Relaxed surfaces of Hf3V2Ga6 (Pmmn)

Miller indices refer to the conventional cell with roughly a = 5.4 Å, b = 8.8 Å, c = 7.8 Å. A slab's termination, or an adsorbate's site, needn't be the most stable one. Unless it was free, the lattice is the bulk crystal's, which may come from another functional.

A (101) slab (24 Ga, 12 Hf and 8 V atoms, net moment 0.4 μB), relaxed in RPBE with the first 21 atoms held:
44
Lattice="8.9283 0 0 0 9.5453 0 0 0 22.7403" pbc="T T F"
Ga 6.696 3.434 10.363
Hf 2.232 5.836 10.413
Ga 0.542 0.979 10.471
Ga 3.922 0.979 10.471
V 0 7.998 10.568
V 4.464 7.998 10.568
Hf 6.696 0.615 10.723
Ga 5.006 5.472 10.665
Ga 8.386 5.472 10.665
Ga 2.232 3.017 10.773
Ga 2.232 8.363 11.968
Ga 6.696 7.899 12.289
Hf 4.718 3 12.377
Hf 8.675 3 12.377
Ga 6.696 5.038 12.679
V 0 0 12.802
V 4.464 0 12.802
Ga 2.232 4.508 12.925
Hf 0.254 6.545 13.227
Hf 4.21 6.545 13.227
Ga 2.232 1.647 13.314
Ga 2.232 4.939 7.678
Ga 6.696 2.07 7.824
Ga 6.696 4.964 8.034
Ga 2.232 1.444 8.052
Hf 4.805 9.541 8.1
Hf 8.587 9.541 8.1
V 0.141 6.487 8.393
V 4.323 6.487 8.393
Hf 0.172 3.34 8.819
Hf 4.292 3.34 8.819
Ga 2.232 8.267 8.852
Ga 6.696 7.628 9.067
Ga 6.696 1.101 13.634
Hf 2.232 8.847 14.761
V 0.081 1.508 14.861
V 4.383 1.508 14.861
Hf 6.696 3.586 14.967
Ga 0.551 4.13 15.126
Ga 3.913 4.13 15.126
Ga 6.696 6.472 15.063
Ga 5.096 8.576 15.233
Ga 8.296 8.576 15.233
Ga 2.232 6.099 15.321

A (101) slab (24 Ga, 12 Hf and 8 V atoms, net moment 0.2 μB), relaxed in RPBE with the first 22 atoms held:
44
Lattice="8.9283 0 0 0 9.5453 0 0 0 22.7403" pbc="T T F"
Ga 2.232 4.939 6.428
Ga 6.696 2.07 6.574
Ga 2.232 1.444 6.802
Ga 6.696 4.964 6.784
Hf 4.805 9.541 6.85
Hf 8.587 9.541 6.85
V 0.141 6.487 7.143
V 4.323 6.487 7.143
Hf 0.172 3.34 7.569
Hf 4.292 3.34 7.569
Ga 2.232 8.267 7.602
Ga 6.696 7.628 7.817
Ga 6.696 3.434 9.113
Ga 0.542 0.979 9.221
Ga 3.922 0.979 9.221
Hf 2.232 5.836 9.163
V 0 7.998 9.318
V 4.464 7.998 9.318
Ga 5.006 5.472 9.415
Ga 8.386 5.472 9.415
Hf 6.696 0.615 9.473
Ga 2.232 3.017 9.523
Ga 2.232 8.306 10.713
Hf 4.743 3.027 11.171
Hf 8.649 3.027 11.171
Ga 6.696 7.93 11.163
Ga 6.696 5.178 11.454
V 0.053 9.543 11.613
V 4.411 9.543 11.613
Ga 2.232 4.522 11.737
Hf 0.268 6.546 12.038
Hf 4.196 6.546 12.038
Ga 2.232 1.754 12.104
Ga 6.696 1.103 12.387
Hf 2.232 8.869 13.502
V 0.071 1.519 13.627
V 4.393 1.519 13.627
Hf 6.696 3.613 13.695
Ga 0.56 4.133 13.932
Ga 3.905 4.133 13.932
Ga 6.696 6.473 13.918
Ga 5.112 8.589 14.012
Ga 8.281 8.589 14.012
Ga 2.232 6.115 14.136

A (101) slab (24 Ga, 12 Hf and 8 V atoms, net moment 0.4 μB), relaxed in RPBE with the first 22 atoms held:
44
Lattice="8.9283 0 0 0 9.5453 0 0 0 22.7403" pbc="T T F"
Ga 2.232 6.099 6.169
Ga 5.096 8.576 6.258
Ga 8.296 8.576 6.258
Ga 0.551 4.13 6.364
Ga 3.913 4.13 6.364
Ga 6.696 6.472 6.427
Hf 6.696 3.586 6.523
V 0.081 1.508 6.63
V 4.383 1.508 6.63
Hf 2.232 8.847 6.73
Ga 6.696 1.101 7.856
Ga 2.232 1.647 8.176
Hf 0.254 6.545 8.263
Hf 4.21 6.545 8.263
Ga 2.232 4.508 8.566
V 0 0 8.689
V 4.464 0 8.689
Ga 6.696 5.038 8.811
Hf 4.718 3 9.114
Hf 8.675 3 9.114
Ga 6.696 7.899 9.201
Ga 2.232 8.363 9.523
Ga 2.232 3.027 10.806
Ga 4.996 5.427 10.818
Ga 8.396 5.427 10.818
Hf 6.696 0.625 10.921
Ga 0.562 0.995 11.003
Ga 3.902 0.995 11.003
Ga 6.696 3.378 11.147
Hf 2.232 5.87 11.099
V 0.009 7.99 11.063
V 4.455 7.99 11.063
Ga 6.696 7.614 12.512
Hf 0.147 3.321 12.706
Hf 4.317 3.321 12.706
Ga 2.232 8.272 12.702
V 0.146 6.456 13.11
V 4.318 6.456 13.11
Hf 4.783 0.024 13.412
Hf 8.61 0.024 13.412
Ga 2.232 1.476 13.489
Ga 6.696 4.955 13.46
Ga 6.696 2.082 13.746
Ga 2.232 4.898 13.817

A (101) slab with H added as an adsorbate (24 Ga, 1 H, 12 Hf and 8 V atoms), relaxed in RPBE with the first 22 atoms held:
45
Lattice="8.9283 0 0 0 9.5453 0 0 0 22.7403" pbc="T T F"
Ga 2.232 6.099 6.169
Ga 5.096 8.576 6.258
Ga 8.296 8.576 6.258
Ga 0.551 4.13 6.364
Ga 3.913 4.13 6.364
Ga 6.696 6.472 6.427
Hf 6.696 3.586 6.523
V 0.081 1.508 6.63
V 4.383 1.508 6.63
Hf 2.232 8.847 6.73
Ga 6.696 1.101 7.856
Ga 2.232 1.647 8.176
Hf 0.254 6.545 8.263
Hf 4.21 6.545 8.263
Ga 2.232 4.508 8.566
V 0 0 8.689
V 4.464 0 8.689
Ga 6.696 5.038 8.811
Hf 4.718 3 9.114
Hf 8.675 3 9.114
Ga 6.696 7.899 9.201
Ga 2.232 8.363 9.523
Ga 2.221 3.022 10.809
Ga 4.995 5.417 10.814
Ga 8.402 5.427 10.839
Hf 6.67 0.619 10.9
Ga 0.532 0.996 11.035
Ga 3.886 0.994 10.997
V 0.008 7.989 11.039
V 4.457 7.991 11.031
Hf 2.235 5.865 11.084
Ga 6.705 3.369 11.156
Ga 6.688 7.603 12.427
Ga 2.248 8.279 12.63
Hf 4.306 3.319 12.71
Hf 0.164 3.362 12.723
V 0.136 6.544 13.136
V 4.33 6.467 13.101
Hf 4.78 0.008 13.401
Ga 2.225 1.455 13.462
Ga 6.699 4.969 13.474
Hf 8.638 9.462 13.478
Ga 6.718 2.056 13.706
Ga 2.231 4.955 13.81
H 8.895 7.764 14.505

A (101) slab with H added as an adsorbate (24 Ga, 1 H, 12 Hf and 8 V atoms, net moment 0.3 μB), relaxed in RPBE with the first 22 atoms held:
45
Lattice="8.9283 0 0 0 9.5453 0 0 0 22.7403" pbc="T T F"
Ga 2.232 4.939 6.428
Ga 6.696 2.07 6.574
Ga 2.232 1.444 6.802
Ga 6.696 4.964 6.784
Hf 4.805 9.541 6.85
Hf 8.587 9.541 6.85
V 0.141 6.487 7.143
V 4.323 6.487 7.143
Hf 0.172 3.34 7.569
Hf 4.292 3.34 7.569
Ga 2.232 8.267 7.602
Ga 6.696 7.628 7.817
Ga 6.696 3.434 9.113
Ga 0.542 0.979 9.221
Ga 3.922 0.979 9.221
Hf 2.232 5.836 9.163
V 0 7.998 9.318
V 4.464 7.998 9.318
Ga 5.006 5.472 9.415
Ga 8.386 5.472 9.415
Hf 6.696 0.615 9.473
Ga 2.232 3.017 9.523
Ga 2.232 8.263 10.729
Hf 4.749 3.02 11.181
Hf 8.643 3.02 11.181
Ga 6.696 7.928 11.175
Ga 6.696 5.175 11.45
V 0.029 9.511 11.59
V 4.435 9.511 11.59
Ga 2.232 1.55 11.762
Ga 2.232 4.454 11.806
Hf 0.257 6.53 12.042
Hf 4.207 6.53 12.042
Ga 6.696 1.116 12.465
Hf 2.232 8.867 13.512
V 0.274 1.513 13.62
V 4.19 1.513 13.62
Hf 6.696 3.619 13.697
Ga 6.696 6.486 13.925
Ga 0.499 4.204 13.979
Ga 3.965 4.204 13.979
Ga 5.096 8.619 14.015
Ga 8.296 8.619 14.015
Ga 2.232 6.103 14.117
H 2.232 1.148 14.415

A (101) slab with H added as an adsorbate (24 Ga, 1 H, 12 Hf and 8 V atoms, net moment 0.7 μB), relaxed in RPBE with the first 22 atoms held:
45
Lattice="8.9283 0 0 0 9.5453 0 0 0 22.7403" pbc="T T F"
Ga 2.232 4.939 6.428
Ga 6.696 2.07 6.574
Ga 2.232 1.444 6.802
Ga 6.696 4.964 6.784
Hf 4.805 9.541 6.85
Hf 8.587 9.541 6.85
V 0.141 6.487 7.143
V 4.323 6.487 7.143
Hf 0.172 3.34 7.569
Hf 4.292 3.34 7.569
Ga 2.232 8.267 7.602
Ga 6.696 7.628 7.817
Ga 6.696 3.434 9.113
Ga 0.542 0.979 9.221
Ga 3.922 0.979 9.221
Hf 2.232 5.836 9.163
V 0 7.998 9.318
V 4.464 7.998 9.318
Ga 5.006 5.472 9.415
Ga 8.386 5.472 9.415
Hf 6.696 0.615 9.473
Ga 2.232 3.017 9.523
Ga 2.236 8.296 10.728
Hf 4.74 3.031 11.174
Hf 8.647 3.033 11.172
Ga 6.698 7.931 11.165
Ga 6.698 5.174 11.449
V 0.046 0.001 11.607
V 4.425 9.524 11.606
Ga 2.226 4.511 11.751
Ga 2.242 1.69 11.968
Hf 0.265 6.545 12.015
Hf 4.213 6.524 12.048
Ga 6.695 1.117 12.407
Hf 2.306 8.898 13.532
V 4.328 1.454 13.633
V 0.113 1.556 13.614
Hf 6.67 3.608 13.691
Ga 3.874 4.095 13.943
Ga 0.497 4.207 13.939
Ga 6.753 6.45 13.923
Ga 5.237 8.58 13.938
Ga 8.35 8.594 14.007
Ga 2.23 6.104 14.109
H 2.931 0.852 14.695
